Relaxed structures: Cmcm ScSi(111) on I-42m Cu2ZnGeS4(001)

3 cells of ScSi(111) on 3 of Cu2ZnGeS4(001), with [1-10] along [100]; the film is strained by +2.9% and −3.0% in the plane and +0.6% along its normal. The learned potential PET-MAD placed the film on the substrate, for up to three pairs of terminations. DFT then relaxed up to 6 Å on each side of the interface, with the rest of the substrate held and the rest of the film rigid, and the same atoms of each slab alone.

The interface (30 Cu, 15 Ge, 60 S, 30 Sc, 30 Si and 15 Zn atoms), relaxed in r2SCAN+rVV10:
180
Lattice="5.2623 0 0 0 15.787 0 0 0 51.2" pbc="T T F"
Cu 2.623 0.004 6.562
Cu 2.623 5.267 6.562
Cu 2.623 10.529 6.562
S 1.218 1.538 6.82
S 4.032 3.737 6.819
S 1.218 6.801 6.82
S 4.032 8.999 6.819
S 1.218 12.063 6.82
S 4.032 14.261 6.819
Zn 5.259 0.003 8.153
Ge 2.628 2.635 8.197
Zn 5.259 5.266 8.153
Ge 2.628 7.897 8.197
Zn 5.259 10.528 8.153
Ge 2.628 13.159 8.197
S 3.899 1.348 9.55
S 1.359 3.926 9.55
S 3.899 6.61 9.55
S 1.359 9.189 9.55
S 3.899 11.872 9.55
S 1.359 14.451 9.55
Cu 0.004 2.633 10.827
Cu 0.004 7.895 10.827
Cu 0.004 13.157 10.827
Cu 2.632 0.003 10.854
Cu 2.632 5.265 10.854
Cu 2.632 10.528 10.854
S 1.276 1.276 12.147
S 3.986 3.986 12.147
S 1.276 6.538 12.147
S 3.986 9.249 12.147
S 1.276 11.801 12.147
S 3.986 14.511 12.147
Ge 0 0 13.493
Zn 2.631 2.631 13.493
Ge 0 5.262 13.493
Zn 2.631 7.894 13.493
Ge 0 10.525 13.493
Zn 2.631 13.156 13.493
S 3.986 1.276 14.838
S 1.276 3.986 14.838
S 3.986 6.538 14.838
S 1.276 9.249 14.838
S 3.986 11.801 14.838
S 1.276 14.511 14.838
Cu 2.631 0 16.138
Cu 0 2.631 16.138
Cu 2.631 5.262 16.138
Cu 0 7.894 16.138
Cu 2.631 10.525 16.138
Cu 0 13.156 16.138
S 1.355 1.355 17.437
S 3.907 3.907 17.437
S 1.355 6.617 17.437
S 3.907 9.17 17.437
S 1.355 11.88 17.437
S 3.907 14.432 17.437
Zn 0 0 18.783
Ge 2.631 2.631 18.783
Zn 0 5.262 18.783
Ge 2.631 7.894 18.783
Zn 0 10.525 18.783
Ge 2.631 13.156 18.783
S 3.907 1.355 20.128
S 1.355 3.907 20.128
S 3.907 6.617 20.128
S 1.355 9.17 20.128
S 3.907 11.88 20.128
S 1.355 14.432 20.128
Cu 2.631 0 21.428
Cu 0 2.631 21.428
Cu 2.631 5.262 21.428
Cu 0 7.894 21.428
Cu 2.631 10.525 21.428
Cu 0 13.156 21.428
S 1.276 1.276 22.727
S 3.986 3.986 22.727
S 1.276 6.538 22.727
S 3.986 9.249 22.727
S 1.276 11.801 22.727
S 3.986 14.511 22.727
Ge 0 0 24.073
Zn 2.631 2.631 24.073
Ge 0 5.262 24.073
Zn 2.631 7.894 24.073
Ge 0 10.525 24.073
Zn 2.631 13.156 24.073
S 3.986 1.276 25.419
S 1.276 3.986 25.419
S 3.986 6.538 25.419
S 1.276 9.249 25.419
S 3.986 11.801 25.419
S 1.276 14.511 25.419
Cu 5.245 2.65 26.68
Cu 2.61 5.285 26.685
Cu 0.026 13.121 26.734
Cu 2.658 15.763 26.667
Cu 0.009 7.893 26.769
Cu 2.636 10.519 26.762
S 1.33 1.311 27.893
S 3.936 3.966 27.953
S 3.889 14.426 27.979
S 1.412 6.611 28.052
S 3.959 9.21 28.106
S 1.312 11.831 28.103
Ge 2.639 2.597 29.159
Zn 5.219 0.043 29.313
Zn 0.084 5.213 29.389
Ge 2.547 13.252 29.353
Ge 2.73 7.851 29.455
Zn 5.261 10.5 29.577
S 3.916 1.496 30.576
S 1.384 3.681 30.636
S 1.157 14.419 30.708
S 4.183 6.639 30.808
S 3.798 12.033 30.816
S 1.461 9.131 30.926
Cu 2.577 0.024 31.628
Cu 2.93 5.005 31.594
Cu 1.996 11.211 31.93
Sc 2.36 2.6 33.177
Sc 0.509 7.86 33.218
Sc 4.102 13.052 33.313
Si 0.202 10.599 33.362
Si 3.808 0.008 33.483
Si 1.821 5.397 33.493
Si 5.042 1.946 34.067
Sc 4.551 4.75 34.113
Si 1.525 12.422 34.101
Sc 1.204 15.234 34.08
Si 3.175 7.215 34.179
Sc 2.916 9.964 34.17
Si 3.498 2.736 35.865
Si 1.712 8.026 35.914
Si 5.243 13.28 35.919
Sc 0.346 10.526 36.092
Sc 3.85 15.758 36.145
Sc 2.072 5.247 36.152
Sc 0.972 2.044 36.662
Sc 4.46 7.314 36.675
Sc 2.736 12.555 36.651
Si 4.818 4.512 36.828
Si 3.084 9.779 36.849
Si 1.326 15.041 36.827
Si 5.066 0.095 38.546
Si 3.312 5.357 38.546
Si 1.558 10.619 38.546
Sc 3.695 2.561 38.688
Sc 1.941 7.823 38.688
Sc 0.187 13.085 38.688
Sc 0.8 4.656 39.309
Sc 4.309 9.918 39.309
Sc 2.555 15.181 39.309
Si 1.182 1.858 39.45
Si 4.691 7.12 39.45
Si 2.936 12.382 39.45
Si 4.922 2.665 41.138
Si 3.168 7.927 41.138
Si 1.414 13.19 41.138
Sc 3.528 5.14 41.3
Sc 1.774 10.402 41.3
Sc 0.02 15.665 41.3
Sc 2.422 1.95 41.91
Sc 0.668 7.212 41.91
Sc 4.176 12.475 41.91
Si 1.003 4.43 42.03
Si 4.511 9.692 42.03
Si 2.757 14.954 42.03
Sc 5.119 2.421 43.863
Si 4.829 5.257 43.851
Sc 3.365 7.683 43.863
Si 3.075 10.519 43.851
Sc 1.611 12.945 43.863
Si 1.321 15.782 43.851
Sc 2.233 4.555 44.422
Sc 0.479 9.817 44.422
Sc 3.987 15.08 44.422
Si 2.566 1.836 44.712
Si 0.812 7.098 44.712
Si 4.32 12.361 44.712

The strained slab of Cmcm ScSi(111) alone (30 Sc and 30 Si atoms), relaxed in r2SCAN+rVV10:
60
Lattice="5.2623 0 0 0 15.787 0 0 0 25.6" pbc="T T F"
Si 3.733 0.082 7.072
Si 1.979 5.344 7.072
Si 0.225 10.607 7.072
Sc 2.32 2.609 7.351
Sc 0.566 7.871 7.351
Sc 4.074 13.133 7.351
Si 4.982 1.922 7.904
Sc 4.678 4.744 7.927
Si 3.228 7.185 7.904
Sc 2.924 10.006 7.927
Si 1.474 12.447 7.904
Sc 1.17 15.268 7.927
Si 3.521 2.742 9.755
Si 1.767 8.005 9.755
Si 0.013 13.267 9.755
Sc 2.118 5.225 9.872
Sc 0.364 10.487 9.872
Sc 3.873 15.749 9.872
Sc 0.993 2.026 10.481
Sc 4.501 7.289 10.481
Sc 2.747 12.551 10.481
Si 4.88 4.511 10.643
Si 3.126 9.774 10.643
Si 1.371 15.036 10.643
Si 5.105 0.066 12.349
Si 3.351 5.328 12.349
Si 1.597 10.591 12.349
Sc 3.734 2.532 12.491
Sc 1.98 7.794 12.491
Sc 0.226 13.057 12.491
Sc 0.84 4.627 13.112
Sc 4.348 9.89 13.112
Sc 2.594 15.152 13.112
Si 1.222 1.829 13.253
Si 4.73 7.091 13.253
Si 2.976 12.354 13.253
Si 4.962 2.636 14.941
Si 3.207 7.899 14.941
Si 1.453 13.161 14.941
Sc 3.568 5.112 15.103
Sc 1.813 10.374 15.103
Sc 0.059 15.636 15.103
Sc 2.462 1.921 15.713
Sc 0.708 7.184 15.713
Sc 4.216 12.446 15.713
Si 1.043 4.401 15.833
Si 4.551 9.663 15.833
Si 2.797 14.926 15.833
Sc 5.159 2.392 17.666
Si 4.868 5.229 17.654
Sc 3.405 7.654 17.666
Si 3.114 10.491 17.654
Sc 1.651 12.917 17.666
Si 1.36 15.753 17.654
Sc 2.272 4.527 18.226
Sc 0.518 9.789 18.226
Sc 4.027 15.051 18.226
Si 2.605 1.807 18.515
Si 0.851 7.07 18.515
Si 4.359 12.332 18.515
